Relaxed point defects in AsCuAg2S4 (Pmn21)

Each is one defect in a periodic cell, named by the atoms that it adds and removes. Nearby atoms may have rearranged, and its site needn't be the most stable one. Unless it was free, the lattice is the bulk crystal's, which may come from another functional.

One S vacancy (Ag12As6Cu6S23, charge -2), loosely relaxed in r2SCAN:
47
Lattice="0 7.013 -6.4543 7.3872 0 -6.4543 -7.3872 -7.013 -6.4543" pbc="T T T"
S 0.157 -1.213 -17.147
Cu -0.562 0.496 -16.018
S -3.708 1.123 -13.97
S -0.007 0.753 -13.881
S -2.13 -2.28 -13.569
S 5.383 4.686 -13.615
S 2.137 -2.383 -13.338
As -0.025 -1.335 -12.987
Ag -1.701 -4.62 -12.858
Cu -3.763 -0.857 -12.922
Ag 1.858 2.207 -12.882
Ag -1.679 2.298 -12.802
S 3.822 -0.713 -10.777
S 3.658 6.206 -10.759
S -0.086 -1.118 -10.743
S -3.7 -0.681 -10.671
S 1.867 2.243 -10.37
S -1.85 -4.823 -10.339
S -1.746 2.272 -10.321
S 5.599 2.344 -10.345
Cu 0.034 0.961 -9.771
As -3.8 1.398 -9.797
As -3.72 -5.874 -9.727
As 3.762 1.23 -9.743
Ag -2.071 -2.31 -9.628
Ag 1.872 4.698 -9.601
Ag 5.47 4.835 -9.594
Ag 1.927 -1.757 -9.481
Ag -5.186 -2.245 -9.372
S -3.605 1.103 -7.567
S -0.009 0.706 -7.48
S 3.704 1.137 -7.531
S 2.06 -2.382 -7.148
S -1.894 -2.334 -7.129
S 2.002 4.709 -7.115
Ag -5.945 -4.653 -6.892
Cu -3.577 -0.94 -6.637
Cu 3.705 -0.921 -6.619
As 0.06 -1.305 -6.523
As -0.016 5.681 -6.529
Ag -1.63 2.332 -6.425
Ag 1.659 2.291 -6.437
S 0.012 -1.046 -4.3
S 1.897 2.325 -3.909
Cu 0.056 1.068 -3.388
Ag -1.966 -2.338 -3.234
S -0.162 0.686 -1.068

One Ag vacancy (Ag11As6Cu6S24, charge -1), loosely relaxed in r2SCAN:
47
Lattice="0 7.013 -6.4543 7.3872 0 -6.4543 -7.3872 -7.013 -6.4543" pbc="T T T"
S -0.031 -1.048 -17.19
Cu 0.05 1.017 -16.178
S -3.647 1.071 -13.964
S 3.568 1.07 -13.97
S 0.129 0.816 -13.876
S -1.825 -2.287 -13.586
S 1.821 -2.322 -13.558
S 5.531 4.726 -13.563
Cu -3.706 -1.059 -13.101
As 0.01 -1.135 -12.963
Ag -1.663 -4.696 -12.812
Ag -1.622 2.269 -12.838
S -0.035 -1.072 -10.756
S -3.676 -0.746 -10.763
S 3.674 6.267 -10.753
S 3.677 -0.765 -10.742
S 1.887 2.278 -10.484
S -1.819 -4.734 -10.298
S 1.879 -4.709 -10.338
S -1.842 2.283 -10.319
S 5.542 2.273 -10.34
Cu 0.061 1.045 -9.834
As -3.673 -5.828 -9.709
As -3.684 1.178 -9.676
As 3.65 1.208 -9.741
Ag 1.946 4.686 -9.653
Ag 5.318 4.722 -9.652
Ag -2.048 -2.267 -9.591
Ag -5.399 -2.192 -9.599
Ag 1.927 -2.228 -9.551
S -0.038 0.807 -7.503
S 3.742 1.074 -7.522
S 1.81 -2.366 -7.057
S -1.81 -2.28 -7.086
S 1.824 4.699 -7.122
Cu -3.696 -1.044 -6.626
Cu 3.632 -1.045 -6.64
As 0.052 -1.163 -6.504
As -0.012 5.824 -6.486
Ag -5.648 -4.785 -6.364
Ag -1.852 2.241 -6.407
Ag 1.758 2.227 -6.368
S -0.011 -1.035 -4.297
S 1.89 2.333 -3.863
Cu 0.051 1.058 -3.363
Ag -2.039 -2.27 -3.183
S -0.006 0.758 -1.043

One Cu vacancy (Ag12As6Cu5S24, charge -1), loosely relaxed in r2SCAN:
47
Lattice="0 7.013 -6.4543 7.3872 0 -6.4543 -7.3872 -7.013 -6.4543" pbc="T T T"
S -0.014 -0.962 -17.227
S -0.007 0.669 -14.013
S -3.694 1.076 -13.974
S 5.546 4.704 -13.586
S -1.831 -2.306 -13.55
S 1.823 -2.336 -13.55
Cu -3.715 -1.054 -13.102
As 0.001 -1.179 -12.91
Ag -1.611 2.234 -12.873
Ag 1.665 2.176 -12.86
Ag -1.672 -4.733 -12.776
S -3.715 -0.707 -10.761
S 3.71 -0.719 -10.799
S -0.024 -1.137 -10.703
S 3.698 6.281 -10.738
S -1.92 -4.687 -10.294
S 1.952 -4.646 -10.312
S -1.772 2.27 -10.338
S 1.875 2.309 -10.34
S 5.548 2.317 -10.298
Cu 0.063 0.991 -9.837
As -3.697 -5.779 -9.721
As -3.675 1.245 -9.743
As 3.709 1.199 -9.722
Ag -2.164 -2.267 -9.611
Ag -5.479 -2.209 -9.619
Ag 2.064 -2.217 -9.579
Ag 1.965 4.806 -9.622
Ag 5.442 4.802 -9.628
S -0.019 0.752 -7.502
S -3.658 1.079 -7.536
S 3.724 1.064 -7.521
S -1.82 -2.321 -7.103
S 1.834 -2.323 -7.072
S 1.828 4.681 -7.127
Cu -3.704 -1.066 -6.693
Cu 3.687 -1.039 -6.603
As -0.002 -1.188 -6.48
Ag 1.737 2.222 -6.365
Ag -1.704 2.289 -6.353
As -0.004 5.801 -6.448
Ag -5.68 -4.805 -6.327
S -0.045 -1.06 -4.281
S 1.815 2.308 -3.862
Cu 0.014 1.021 -3.319
Ag -2.087 -2.296 -3.193
S -0.023 0.736 -1.028

One As vacancy (Ag12As5Cu6S24, charge -5), relaxed in r2SCAN:
47
Lattice="0 7.013 -6.4543 7.3872 0 -6.4543 -7.3872 -7.013 -6.4543" pbc="T T T"
S 0.025 -0.942 -17.215
Cu 0.062 1.256 -16.111
S -0.073 0.603 -14.009
S -3.71 1.053 -14.008
S 3.662 1.162 -13.937
S -1.998 -2.332 -13.66
S 1.917 -2.253 -13.582
S 5.468 4.665 -13.644
Ag -1.508 2.331 -13.066
Cu -3.635 -1.016 -13.037
Ag -1.577 -4.557 -12.915
Ag 1.417 2.065 -12.808
S 0.009 -1.166 -10.798
S 3.708 6.235 -10.824
S -3.563 -0.825 -10.737
S 3.516 -0.807 -10.645
S 1.943 -4.717 -10.47
S -1.849 -4.677 -10.384
S -1.8 2.219 -10.395
S 1.834 2.251 -10.273
S 5.633 2.281 -10.335
Cu -0.004 0.869 -9.951
As -3.629 -5.845 -9.737
As -3.674 1.136 -9.726
As 3.725 1.165 -9.731
Ag 1.998 4.743 -9.629
Ag 5.43 4.806 -9.615
Ag -5.399 -2.088 -9.51
Ag 1.502 -2.443 -9.413
Ag -1.679 -2.243 -9.434
S 3.776 1.029 -7.529
S 0.049 0.758 -7.419
S 1.929 4.765 -7.097
S 1.885 -2.402 -6.952
S -2 -2.168 -6.953
Cu 3.664 -1.063 -6.683
Ag -5.707 -4.571 -6.544
Cu -3.852 -0.903 -6.488
As -0.014 5.761 -6.492
As -0.011 -1.219 -6.444
Ag -1.718 2.257 -6.372
Ag 1.827 2.295 -6.416
S -0.032 -1.064 -4.213
S 1.912 2.291 -3.897
Ag -2.123 -2.355 -3.288
Cu 0.087 1.035 -3.297
S -0.005 0.739 -0.996

One As vacancy (Ag12As5Cu6S24, charge -4, atomic moments summing to 0.8 μB), relaxed in r2SCAN:
47
Lattice="0 7.013 -6.4543 7.3872 0 -6.4543 -7.3872 -7.013 -6.4543" pbc="T T T"
S -0.047 -1.031 -17.196
Cu 0.002 1.079 -16.151
S 0.027 0.609 -13.975
S -3.639 0.848 -14.03
S 3.709 1.307 -13.951
S -1.566 -2.222 -13.58
S 5.613 4.779 -13.64
Cu -3.549 -1.357 -13.275
Ag -1.525 2.321 -13.153
Ag 1.442 2.304 -12.963
Ag -1.641 -4.515 -12.817
Cu 3.3 -0.494 -12.771
S 0.003 -1.186 -10.81
S -3.592 -0.772 -10.832
S 3.681 6.218 -10.776
S 3.519 -0.766 -10.566
S 1.867 -4.741 -10.405
S -1.841 2.234 -10.401
S -1.879 -4.713 -10.337
S 1.786 2.235 -10.325
S 5.546 2.329 -10.332
Cu -0.057 0.845 -9.889
As -3.689 1.137 -9.76
As -3.663 -5.862 -9.728
As 3.668 1.229 -9.699
Ag 1.876 4.703 -9.65
Ag -5.426 -2.07 -9.614
Ag 5.232 4.782 -9.461
Ag 1.446 -2.446 -9.367
Ag -1.667 -2.062 -9.334
S 3.801 1.161 -7.484
S 0.038 0.7 -7.433
S -4.859 -2.456 -7.228
S -2.709 -2.46 -7.139
S 1.887 4.622 -7.11
S 2.028 -2.27 -6.958
Cu 3.793 -0.921 -6.616
As -0.064 -1.369 -6.53
As 0.069 5.833 -6.492
Ag -5.501 -4.767 -6.447
Ag -1.572 2.329 -6.387
Ag 1.718 2.163 -6.321
S -0.02 -1.02 -4.273
S 1.874 2.303 -3.829
Ag -2.017 -2.325 -3.339
Cu 0.008 1.059 -3.317
S 0.012 0.809 -0.991

One interstitial S atom (Ag12As6Cu6S25, charge -2), loosely relaxed in r2SCAN:
49
Lattice="0 7.013 -6.4543 7.3872 0 -6.4543 -7.3872 -7.013 -6.4543" pbc="T T T"
S 1.963 2.383 -16.686
S 0.55 -1.1 -16.2
Cu 0.165 1.18 -15.934
S -3.642 0.82 -13.968
S 3.709 1.258 -13.885
S 5.407 4.807 -13.81
S -1.571 -2.346 -13.688
S -0.052 0.997 -13.612
Cu -3.683 -1.4 -13.456
S 1.932 -2.247 -13.014
As 0.014 -1.043 -12.812
Ag -2.007 2.451 -12.777
Ag 1.847 2.504 -12.802
Ag -1.584 -4.727 -12.705
S -3.984 -2.148 -11.273
S -5.392 -0.69 -11.163
S 3.963 6.193 -10.871
S 3.553 -0.53 -10.807
S -0.143 -0.903 -10.625
S 5.645 2.319 -10.361
S 1.875 2.439 -10.308
S -1.862 2.466 -10.297
S -1.736 -4.783 -10.213
Ag 1.996 4.985 -9.983
Cu -0.01 1.234 -9.809
Ag 5.669 4.746 -9.824
As -3.549 -5.953 -9.718
Ag 1.947 -2.17 -9.651
As -3.582 1.086 -9.676
As 3.726 1.347 -9.707
Ag -2.285 -1.76 -9.592
Ag -5.688 -3.236 -8.773
S 1.572 4.677 -7.575
S -0.042 0.914 -7.506
S 3.736 1.253 -7.496
S -1.92 -2.19 -7.235
S 1.805 -2.12 -7.147
Cu -3.714 -0.884 -6.745
Cu 3.694 -0.883 -6.737
As -0.071 -1.063 -6.585
As -0.088 5.807 -6.48
Ag -1.7 2.53 -6.415
Ag 1.704 2.463 -6.418
Ag -5.614 -4.921 -6.288
S -0.164 -1.1 -4.393
S 1.904 2 -3.946
Cu -0.001 0.905 -3.36
Ag -2.349 -2.151 -3.329
S -0.022 0.768 -1.094

One interstitial S atom (Ag12As6Cu6S25, charge -1, atomic moments summing to 0.8 μB), loosely relaxed in r2SCAN:
49
Lattice="0 7.013 -6.4543 7.3872 0 -6.4543 -7.3872 -7.013 -6.4543" pbc="T T T"
S 0.474 -1.098 -16.191
Cu 0.139 1.175 -15.91
S -3.66 0.842 -13.97
S 3.699 1.267 -13.915
S 5.481 4.784 -13.779
S -1.61 -2.349 -13.648
S -0.116 1.012 -13.615
Cu -3.714 -1.385 -13.429
S 1.912 -2.204 -13.031
As -0.013 -1.029 -12.811
Ag 1.804 2.447 -12.82
Ag -1.573 -4.766 -12.721
Ag -2.043 2.48 -12.736
S -4.022 -2.097 -11.256
S -5.437 -0.67 -11.083
S 4.024 6.232 -10.894
S 3.583 -0.561 -10.776
S -0.207 -0.861 -10.629
S 5.647 2.304 -10.387
S 1.886 2.42 -10.331
S -1.866 2.491 -10.264
S -1.746 -4.756 -10.229
S 1.907 -4.567 -10.229
Ag 2.083 4.949 -10.07
Cu -0.014 1.26 -9.766
Ag 5.577 4.698 -9.752
As -3.559 -5.931 -9.722
As -3.643 1.17 -9.702
As 3.737 1.335 -9.715
Ag 1.874 -2.085 -9.646
Ag -2.218 -1.991 -9.61
Ag -5.703 -3.246 -8.763
S 1.629 4.661 -7.643
S -0.015 0.91 -7.484
S 3.76 1.213 -7.515
S -1.923 -2.172 -7.201
S 1.819 -2.152 -7.151
Cu 3.736 -0.939 -6.755
Cu -3.706 -0.846 -6.705
As -0.046 -1.074 -6.584
As 0.006 5.808 -6.551
Ag -1.714 2.484 -6.427
Ag 1.773 2.456 -6.444
Ag -5.612 -4.901 -6.274
S -0.114 -1.108 -4.39
S 1.905 2.017 -3.966
Cu 0.006 0.912 -3.381
Ag -2.275 -2.139 -3.297
S 0.009 0.774 -1.121

One interstitial Ag atom (Ag13As6Cu6S24, charge +1), relaxed in r2SCAN:
49
Lattice="0 7.013 -6.4543 7.3872 0 -6.4543 -7.3872 -7.013 -6.4543" pbc="T T T"
S -0.024 -1.114 -17.208
S 1.848 2.268 -16.746
Cu -0.031 0.974 -16.332
S 0.078 0.729 -14.001
S -3.648 1.066 -13.972
S -1.836 -2.281 -13.562
S 1.811 -2.349 -13.572
S 5.529 4.7 -13.552
Cu -3.723 -1.053 -13.103
As -0.01 -1.183 -12.935
Ag -1.553 2.192 -12.853
Ag -1.688 -4.689 -12.815
Ag 1.745 2.249 -12.801
S -3.694 -0.774 -10.756
S 3.702 -0.67 -10.771
S 3.7 6.265 -10.761
S -0.04 -1.075 -10.738
S -1.849 -4.726 -10.318
S -1.856 2.274 -10.3
S 5.562 2.321 -10.289
S 1.868 2.354 -10.31
Cu 0.068 1.022 -9.849
As -3.687 -5.833 -9.723
As -3.691 1.119 -9.675
As 3.706 1.254 -9.684
Ag -2.081 -2.299 -9.637
Ag -5.394 -2.249 -9.625
Ag 1.982 -2.15 -9.583
Ag 1.971 4.832 -9.594
Ag 5.313 4.758 -9.61
S -0.022 0.772 -7.527
S -3.651 1.067 -7.495
S 3.705 1.107 -7.493
S -1.787 -2.32 -7.139
S 1.848 -2.3 -7.101
S 1.829 4.692 -7.106
Cu -3.7 -1.052 -6.7
Cu 3.683 -1.012 -6.625
As 0.027 -1.157 -6.49
As -0.016 5.801 -6.496
Ag -5.733 -4.952 -6.39
Ag 1.702 2.239 -6.36
Ag -1.656 2.29 -6.333
Ag -3.71 -3.314 -5.279
S -0.026 -1.059 -4.299
S 1.877 2.31 -3.867
Cu 0.049 1.041 -3.381
Ag -2.051 -2.208 -3.13
S -0.095 0.722 -1.075

One interstitial Cu atom (Ag12As6Cu7S24, charge +1), relaxed in r2SCAN:
49
Lattice="0 7.013 -6.4543 7.3872 0 -6.4543 -7.3872 -7.013 -6.4543" pbc="T T T"
S 0.022 -1.07 -17.181
Cu 0.041 1.043 -16.333
S -0.034 0.791 -14.021
S -3.7 1.127 -13.98
S 1.694 -2.402 -13.571
S -2.001 -2.298 -13.631
S 5.503 4.691 -13.477
Cu -3.817 -1.013 -13.219
As -0.201 -1.158 -13.076
Ag -1.703 -4.691 -12.826
Ag 1.789 2.102 -12.785
Ag -1.706 2.25 -12.815
Cu 2.132 -1.222 -11.634
S -3.616 -0.696 -10.869
S 0.013 -1.06 -10.844
S 3.641 6.313 -10.751
S 3.974 -0.631 -10.723
S -1.836 -4.706 -10.327
S 1.897 -4.658 -10.321
S -1.823 2.306 -10.327
S 1.852 2.309 -10.301
S 5.553 2.351 -10.242
Cu 0.013 1.008 -9.812
As -3.666 1.207 -9.763
As -3.701 -5.783 -9.726
Ag -2.126 -2.264 -9.651
Ag 5.315 4.813 -9.699
Ag -5.209 -2.141 -9.608
As 3.706 1.279 -9.613
Ag 1.923 4.812 -9.614
Ag 2.384 -2.302 -9.307
S -3.646 1.006 -7.565
S -0.035 0.739 -7.516
S 3.657 1.116 -7.43
S -1.817 -2.371 -7.152
Cu -3.769 -1.224 -7.225
S 1.761 4.687 -7.121
S 1.826 -2.36 -6.938
Cu 3.655 -1.022 -6.624
As -0.03 -1.19 -6.483
As -0.044 5.822 -6.47
Ag -5.736 -4.902 -6.332
Ag -1.678 2.244 -6.299
Ag 1.633 2.249 -6.31
S -0.051 -1.042 -4.288
S 1.862 2.379 -3.835
Cu 0.051 1.068 -3.396
Ag -1.992 -2.326 -3.065
S -0.088 0.731 -1.064

One interstitial As atom (Ag12As7Cu6S24, charge +3), loosely relaxed in r2SCAN:
49
Lattice="0 7.013 -6.4543 7.3872 0 -6.4543 -7.3872 -7.013 -6.4543" pbc="T T T"
S 0.01 -1.152 -17.134
S 1.808 2.24 -16.773
Cu -0.023 0.936 -16.226
S -0.075 0.608 -13.981
S -3.643 1.107 -13.958
S -2.26 -2.38 -13.578
S 5.485 4.747 -13.505
S 2.099 -2.414 -13.34
Cu -3.989 -0.971 -13.215
As -0.401 -1.381 -13.147
Ag -1.587 2.244 -12.91
Ag 2.009 2.395 -12.825
Ag -1.718 -4.769 -12.749
As 2.132 -0.42 -12.079
S -0.002 -1.056 -10.868
S -3.667 -0.734 -10.845
S 3.619 6.268 -10.695
S 3.774 -0.845 -10.509
S -1.84 2.279 -10.428
S -1.829 -4.738 -10.281
S 1.842 2.256 -10.312
S 5.536 2.284 -10.254
S -5.534 -4.627 -10.226
Cu -0.014 1.02 -9.793
As -3.682 1.219 -9.825
As -3.708 -5.804 -9.719
Ag -2.116 -2.268 -9.702
Ag 5.334 4.756 -9.672
As 3.709 1.264 -9.557
Ag 1.845 4.772 -9.606
Ag 1.844 -2.381 -9.545
Ag -5.226 -2.172 -9.459
S -3.542 1.068 -7.605
S -0.04 0.769 -7.509
Cu -3.486 -1.179 -7.419
S 3.631 1.154 -7.401
S -1.645 -2.408 -7.221
S 1.905 -2.233 -7.093
S 1.691 4.65 -7.129
As 0.053 -1.157 -6.487
Cu 3.694 -0.934 -6.53
As -0.069 5.831 -6.422
Ag -5.638 -4.955 -6.341
Ag -1.618 2.331 -6.284
Ag 1.588 2.237 -6.235
S -0.047 -0.991 -4.299
Cu 0.043 1.088 -3.314
Ag -1.697 -2.402 -3.059
S -0.074 0.756 -1.005

One interstitial As atom (Ag12As7Cu6S24, charge +1), loosely relaxed in r2SCAN:
49
Lattice="0 7.013 -6.4543 7.3872 0 -6.4543 -7.3872 -7.013 -6.4543" pbc="T T T"
As 1.938 1.732 -17.496
S 0.023 -1.202 -17.183
Cu 0.011 0.834 -16.293
S 0.043 0.716 -13.951
S -3.611 0.972 -14.013
S -1.787 -2.332 -13.568
S 5.604 4.682 -13.557
S 1.943 -2.256 -13.548
As 0.036 -1.216 -12.958
Cu -3.649 -1.077 -12.994
Ag 1.844 2.259 -12.957
Ag -1.752 -4.731 -12.874
Ag -1.615 2.25 -12.853
S -0.025 -0.994 -10.778
S 3.85 -0.726 -10.781
S 3.669 6.131 -10.79
S -3.487 -0.957 -10.685
S -1.938 -4.921 -10.405
S 1.945 2.291 -10.433
S -1.699 2.272 -10.347
S 5.608 2.318 -10.323
As -3.74 -5.974 -9.766
Cu 0.144 1.063 -9.815
As 3.769 1.22 -9.753
S 0.879 -4.05 -9.687
As -3.444 1.035 -9.726
Ag -1.806 -2.523 -9.645
Ag -5.328 -2.301 -9.608
Ag 1.918 4.703 -9.606
Ag 5.33 4.729 -9.591
Ag 2.028 -1.788 -9.517
S 3.694 1.074 -7.559
S 0.023 0.741 -7.523
S -3.559 1.044 -7.537
Ag -5.723 -4.666 -7.104
S -1.749 -2.342 -7.137
S 1.934 -2.271 -7.079
S 1.884 4.695 -7.113
Cu -3.562 -1.037 -6.625
Cu 3.772 -1.019 -6.649
As 0.06 -1.195 -6.493
As 0.044 5.798 -6.525
Ag -1.603 2.268 -6.352
Ag 1.719 2.253 -6.404
S -0.016 -1.108 -4.303
S 1.862 2.236 -3.899
Cu 0.018 0.993 -3.437
Ag -2.017 -2.337 -3.148
S -0.142 0.698 -1.128

S in place of one Ag atom (Ag11As6Cu6S25, charge +1), loosely relaxed in r2SCAN:
48
Lattice="0 7.013 -6.4543 7.3872 0 -6.4543 -7.3872 -7.013 -6.4543" pbc="T T T"
S 0.012 -1.134 -17.219
S 1.839 2.236 -16.755
Cu 0.026 0.947 -16.302
S 0.028 0.608 -14.01
S -3.598 1.073 -13.936
S 5.602 4.644 -13.596
S -1.844 -2.388 -13.51
S 1.832 -2.423 -13.53
Cu -3.687 -1.055 -13.085
As 0.005 -1.262 -12.956
Ag -1.499 2.302 -12.931
Ag -1.732 -4.815 -12.804
S 1.39 2.893 -12.493
S -3.704 -0.825 -10.767
S 0.043 -1.044 -10.745
S 3.627 -0.754 -10.738
S 3.796 6.234 -10.683
S 1.592 2.66 -10.49
S 5.663 2.233 -10.369
S -1.973 2.28 -10.414
S -1.8 -4.743 -10.301
Cu -0.069 1.105 -9.946
As 3.793 1.207 -9.765
As -3.621 -5.829 -9.673
Ag -1.945 -2.257 -9.676
As -3.717 1.09 -9.699
Ag 2.003 -2.37 -9.566
Ag -5.402 -2.269 -9.56
Ag 5.44 4.639 -9.584
Ag 1.812 5.14 -9.617
S 0.073 0.84 -7.611
S 3.737 0.986 -7.553
S -3.72 0.987 -7.537
S -1.853 -2.246 -7.165
S 1.869 4.693 -7.179
S 1.928 -2.281 -6.935
Cu -3.762 -1.093 -6.557
As -0.128 -1.049 -6.514
Cu 3.834 -1.047 -6.539
As 0.036 5.782 -6.498
Ag -1.764 2.175 -6.431
Ag 1.881 2.256 -6.357
Ag -5.613 -4.876 -6.334
S -0.239 -1.024 -4.318
S 1.91 2.27 -3.87
Cu 0.121 0.973 -3.335
Ag -2.224 -2.354 -3.168
S 0.004 0.731 -1.034

S in place of one Cu atom (Ag12As6Cu5S25, charge +1), loosely relaxed in r2SCAN:
48
Lattice="0 7.013 -6.4543 7.3872 0 -6.4543 -7.3872 -7.013 -6.4543" pbc="T T T"
S -0.485 -1.164 -17.334
S -0.389 0.758 -16.653
S -3.624 1.059 -13.978
S 5.535 4.687 -13.733
S 1.8 -2.283 -13.581
S 0.089 0.777 -13.629
S -1.839 -2.225 -13.353
Ag -1.44 -4.623 -13.336
Cu -3.769 -1.014 -13.025
As 0.053 -1.156 -12.754
Ag -1.707 2.3 -12.802
Ag 1.91 2.238 -12.732
S 3.796 -0.683 -10.854
S -1.935 -5.062 -10.766
S 3.529 6.185 -10.757
S -3.906 -0.693 -10.695
S 0.113 -1.296 -10.565
S 2.19 -4.402 -10.343
S -1.677 2.14 -10.309
S 5.531 2.393 -10.295
S 1.851 2.203 -10.245
As -3.842 -5.912 -9.698
Cu 0.086 0.811 -9.696
As 3.746 1.182 -9.723
As -3.635 1.286 -9.71
Ag -5.787 -2.042 -9.599
Ag 1.883 4.641 -9.623
Ag 2.329 -2.055 -9.392
Ag -2.042 -1.756 -9.44
Ag 4.954 4.726 -9.302
S 3.821 1.038 -7.515
S -3.608 1.102 -7.515
S 0.002 0.756 -7.403
S -1.837 -2.314 -7.074
S 1.862 4.633 -7.085
S 1.835 -2.353 -7
Cu 3.694 -1.092 -6.681
Cu -3.72 -1.043 -6.747
As -0.009 5.773 -6.739
As 0.008 -1.192 -6.429
Ag 1.84 2.154 -6.376
Ag -5.529 -4.696 -6.326
Ag -1.694 2.342 -6.333
S -0.047 -1.023 -4.245
S 1.873 2.418 -3.884
Cu 0.042 1.139 -3.468
Ag -2.038 -2.409 -3.35
S 0.226 0.73 -1.148

S in place of one As atom (Ag12As5Cu6S25, charge +1), loosely relaxed in r2SCAN:
48
Lattice="0 7.013 -6.4543 7.3872 0 -6.4543 -7.3872 -7.013 -6.4543" pbc="T T T"
S -0.018 -1.103 -17.185
S 1.865 2.296 -16.749
Cu 0.034 1.012 -16.307
S -3.63 1.099 -13.959
S -0.05 0.65 -13.918
S 5.571 4.726 -13.574
S 1.84 -2.361 -13.516
S -1.812 -2.219 -13.531
Cu -3.719 -1.024 -13.125
S -0.061 -1.135 -12.933
Ag -1.702 -4.675 -12.847
Ag 1.744 2.208 -12.84
Ag -1.643 2.316 -12.816
S -0.055 -1.024 -10.876
S 3.685 -0.757 -10.761
S -3.724 -0.757 -10.746
S 3.709 6.247 -10.733
S -1.824 -4.735 -10.313
S -1.85 2.282 -10.307
S 1.885 2.314 -10.341
S 5.548 2.279 -10.318
Cu 0.056 1.022 -9.849
As -3.681 -5.831 -9.724
As -3.687 1.172 -9.7
As 3.707 1.177 -9.712
Ag -2.095 -2.274 -9.647
Ag 1.943 -2.178 -9.619
Ag 5.346 4.709 -9.594
Ag 1.945 4.793 -9.606
Ag -5.44 -2.226 -9.519
S -0.016 0.75 -7.54
S -3.669 1.034 -7.499
S 3.727 1.075 -7.509
S -1.814 -2.311 -7.146
S 1.83 -2.32 -7.126
S 1.847 4.688 -7.103
Cu -3.745 -1.126 -6.684
Cu 3.686 -1.038 -6.602
As 0.01 -1.18 -6.503
As 0.009 5.832 -6.483
Ag -5.599 -4.782 -6.37
Ag 1.713 2.209 -6.372
Ag -1.677 2.299 -6.376
S -0.026 -1.055 -4.312
S 1.882 2.309 -3.873
Cu 0.046 1.04 -3.359
Ag -2.044 -2.268 -3.18
S 0.011 0.77 -1.029

Ag in place of one S atom (Ag13As6Cu6S23, charge +1), loosely relaxed in r2SCAN:
48
Lattice="0 7.013 -6.4543 7.3872 0 -6.4543 -7.3872 -7.013 -6.4543" pbc="T T T"
S -0.034 -1.109 -17.207
Cu 0.081 1.112 -16.924
Ag -0.939 0.805 -14.482
S -3.622 0.883 -13.951
S 3.532 0.964 -13.957
S 5.517 4.662 -13.553
S 1.772 -2.366 -13.51
S -1.761 -2.457 -13.439
Cu -3.682 -1.275 -13.08
As -0.012 -1.072 -13.006
Ag -1.426 -4.852 -12.672
Ag 2.226 2.598 -12.693
S -0.041 -1.064 -10.783
S -3.803 -0.767 -10.776
S 3.766 -0.737 -10.746
S 3.748 6.209 -10.745
S 1.878 -4.624 -10.276
S -1.866 2.234 -10.286
S 1.876 2.294 -10.283
S 5.546 2.3 -10.316
S -1.817 -4.727 -10.143
Cu 0.045 1.008 -9.846
As -3.744 -5.885 -9.73
Ag -2.04 -2.195 -9.736
Ag 1.953 -2.107 -9.7
As -3.734 1.144 -9.702
As 3.733 1.183 -9.674
Ag 1.975 4.798 -9.607
Ag -5.448 -2.262 -9.53
Ag 5.354 4.749 -9.441
S -0.07 0.808 -7.501
S 3.829 1.084 -7.477
S -1.855 -2.212 -7.229
S 1.821 -2.202 -7.214
S 1.812 4.569 -7.107
Cu -3.759 -1.126 -6.568
Cu 3.683 -1.024 -6.606
As -0.022 -1.147 -6.506
As -0.004 5.712 -6.513
Ag 1.798 2.096 -6.362
Ag -1.878 2.194 -6.359
Ag -5.722 -4.849 -6.31
Ag -2.402 -4.381 -6.219
S -0.045 -1.128 -4.306
S 1.841 2.266 -3.856
Cu -0.013 0.982 -3.406
Ag -2.101 -2.335 -3.14
S 0.065 0.653 -1.086

Ag in place of one S atom (Ag13As6Cu6S23, charge -1), loosely relaxed in r2SCAN:
48
Lattice="0 7.013 -6.4543 7.3872 0 -6.4543 -7.3872 -7.013 -6.4543" pbc="T T T"
S 0.075 -1.298 -17.21
Cu -0.412 0.563 -16.182
S -0.046 0.756 -13.987
S -3.794 1.053 -13.936
S -1.885 -2.218 -13.567
S 1.828 -2.341 -13.479
S 5.476 4.652 -13.547
Cu -3.771 -1.032 -13.002
Ag -1.574 -4.631 -12.903
As -0.023 -1.161 -12.918
Ag 1.814 2.17 -12.852
Ag -1.826 2.199 -12.818
S 3.773 -0.661 -10.791
S 0.027 -0.935 -10.748
S -3.615 -0.787 -10.68
S 3.619 6.353 -10.696
S -0.734 -4.432 -10.563
Ag 1.603 -4.612 -10.36
S -1.756 2.297 -10.305
S 1.883 2.348 -10.335
S 5.534 2.352 -10.259
Cu 0.073 1.091 -9.759
As -3.677 1.262 -9.763
As -3.605 -5.604 -9.748
As 3.712 1.254 -9.675
Ag -1.906 -2.345 -9.633
Ag 1.985 4.822 -9.592
Ag 5.32 4.895 -9.61
Ag -5.196 -2.342 -9.548
Ag 2.042 -1.874 -9.472
S -0.017 0.73 -7.469
S -3.631 1.017 -7.537
S 3.734 1.073 -7.462
S -1.861 -2.371 -7.113
S 1.838 -2.363 -7.107
S 1.829 4.628 -7.111
Ag -5.88 -4.771 -6.767
Cu -3.709 -1.1 -6.709
As -0.037 -1.24 -6.507
Cu 3.628 -1.025 -6.53
As -0.034 5.713 -6.517
Ag 1.754 2.183 -6.288
Ag -1.726 2.251 -6.321
S -0.067 -1.162 -4.319
S 1.726 2.261 -3.806
Cu -0.068 0.944 -3.476
Ag -2.177 -2.322 -3.164
S -0.157 0.574 -1.159
